Relaxed structures: Pnnm PtGe2(110) on Pnma LaInO3(001)

2 cells of PtGe2(110) on 1 of LaInO3(001), with [001] along [100]; the film is strained by +1.1% and −2.9% in the plane and +0.8% along its normal. The learned potential PET-MAD placed the film on the substrate, for up to three pairs of terminations. DFT then relaxed up to 6 Å on each side of the interface, with the rest of the substrate held and the rest of the film rigid, and the same atoms of each slab alone.

The interface (24 Ge, 14 In, 14 La, 42 O and 12 Pt atoms), relaxed in r2SCAN+rVV10:
106
Lattice="5.9405 0 0 0 8.2268 0 0 0 44.8" pbc="T T F"
O 2 0.188 6.543
O 1.998 3.937 6.539
O 0.218 6.17 6.994
La 3.077 2.068 7.321
La 2.643 6.176 7.295
In 0.108 4.127 7.445
In 0.109 8.217 7.448
O 5.572 2.055 7.714
O 4.167 4.569 8.459
O 4.176 7.763 8.467
O 1.103 4.466 9.303
O 1.112 7.859 9.3
O 2.683 2.055 9.591
La 5.608 6.168 10.115
In 2.987 4.122 10.24
In 2.99 8.218 10.239
La 0.331 2.059 10.356
O 3.254 6.169 10.887
O 4.741 0.528 11.386
O 4.739 3.587 11.387
O 1.791 0.496 11.988
O 1.791 3.617 11.988
O 0.27 6.17 12.454
La 3.288 2.057 13.019
In 0 0 13.109
In 0 4.113 13.109
La 2.652 6.17 13.198
O 5.67 2.057 13.763
O 4.149 4.61 14.229
O 4.149 7.731 14.229
O 1.179 4.61 14.85
O 1.179 7.731 14.85
O 2.7 2.057 15.316
La 5.622 6.17 15.881
In 2.97 0 15.97
In 2.97 4.113 15.97
La 0.318 2.057 16.06
O 3.241 6.17 16.624
O 4.761 0.496 17.091
O 4.761 3.617 17.091
O 1.791 0.496 17.711
O 1.791 3.617 17.711
O 0.27 6.17 18.178
La 3.288 2.057 18.743
In 0 0 18.832
In 0 4.113 18.832
La 2.652 6.17 18.921
O 5.67 2.057 19.486
O 4.149 4.61 19.953
O 4.149 7.731 19.953
O 1.22 7.688 20.524
O 1.16 4.588 20.589
O 2.693 2.087 21.087
In 2.97 0.032 21.649
La 5.612 6.192 21.601
In 2.963 4.128 21.687
La 0.266 2.172 21.856
O 3.183 6.196 22.307
O 4.89 0.327 22.595
O 4.758 3.867 22.862
O 1.874 0.473 23.439
O 1.793 3.705 23.481
O 0.339 6.183 24.02
In 0.044 0.02 24.422
La 2.7 6.104 24.515
La 3.253 2.079 24.553
O 5.584 2.042 24.667
In 5.931 4.119 24.731
O 4.065 7.932 25.374
O 3.598 4.233 25.696
Ge 4.527 8.141 27.149
Ge 1.456 8.166 27.107
Ge 0.302 4.14 27.469
Ge 3.303 4.184 27.522
Pt 1.661 2.234 28.416
Pt 4.631 2.216 28.44
Pt 3.082 6.517 28.392
Pt 0.149 6.425 28.5
Ge 0.196 0.528 29.481
Ge 3.13 0.532 29.483
Ge 1.646 5.756 30.37
Ge 4.547 5.771 30.365
Ge 1.654 3.313 30.71
Ge 4.615 3.332 30.704
Ge 0.157 0.376 31.899
Ge 3.125 0.38 31.9
Pt 0.15 2.671 32.694
Pt 3.12 2.671 32.694
Pt 1.633 6.785 32.694
Pt 4.603 6.785 32.694
Ge 0.148 4.972 33.488
Ge 3.118 4.972 33.488
Ge 1.634 2.006 34.659
Ge 4.605 2.006 34.659
Ge 1.637 7.795 34.998
Ge 4.607 7.795 34.998
Ge 0.149 4.856 35.935
Ge 3.119 4.856 35.935
Pt 1.635 3.111 36.929
Pt 4.605 3.111 36.929
Pt 0.151 7.14 36.924
Pt 3.122 7.14 36.924
Ge 0.151 1.234 37.617
Ge 3.121 1.234 37.617
Ge 1.633 5.418 38.34
Ge 4.604 5.418 38.34

The strained slab of Pnnm PtGe2(110) alone (24 Ge and 12 Pt atoms), relaxed in r2SCAN+rVV10:
36
Lattice="5.9405 0 0 0 8.2268 0 0 0 25.6" pbc="T T F"
Ge 1.552 8.181 7.205
Ge 4.522 8.181 7.205
Ge 0.067 4.147 7.85
Ge 3.037 4.147 7.85
Pt 1.552 2.257 8.547
Pt 4.522 2.257 8.547
Pt 0.066 6.467 8.545
Pt 3.037 6.467 8.545
Ge 0.067 0.513 9.544
Ge 3.037 0.513 9.544
Ge 1.551 5.801 10.486
Ge 4.522 5.801 10.486
Ge 1.553 3.374 10.836
Ge 4.523 3.374 10.836
Ge 0.067 0.426 11.984
Ge 3.037 0.426 11.984
Pt 0.068 2.718 12.8
Pt 3.038 2.718 12.8
Pt 1.551 6.832 12.8
Pt 4.521 6.832 12.8
Ge 0.066 5.019 13.594
Ge 3.037 5.019 13.594
Ge 1.553 2.053 14.765
Ge 4.523 2.053 14.765
Ge 1.556 7.843 15.104
Ge 4.526 7.843 15.104
Ge 0.067 4.903 16.041
Ge 3.038 4.903 16.041
Pt 1.553 3.159 17.035
Pt 4.523 3.159 17.035
Pt 0.07 7.187 17.03
Pt 3.04 7.187 17.03
Ge 0.069 1.281 17.723
Ge 3.04 1.281 17.723
Ge 1.552 5.465 18.446
Ge 4.522 5.465 18.446
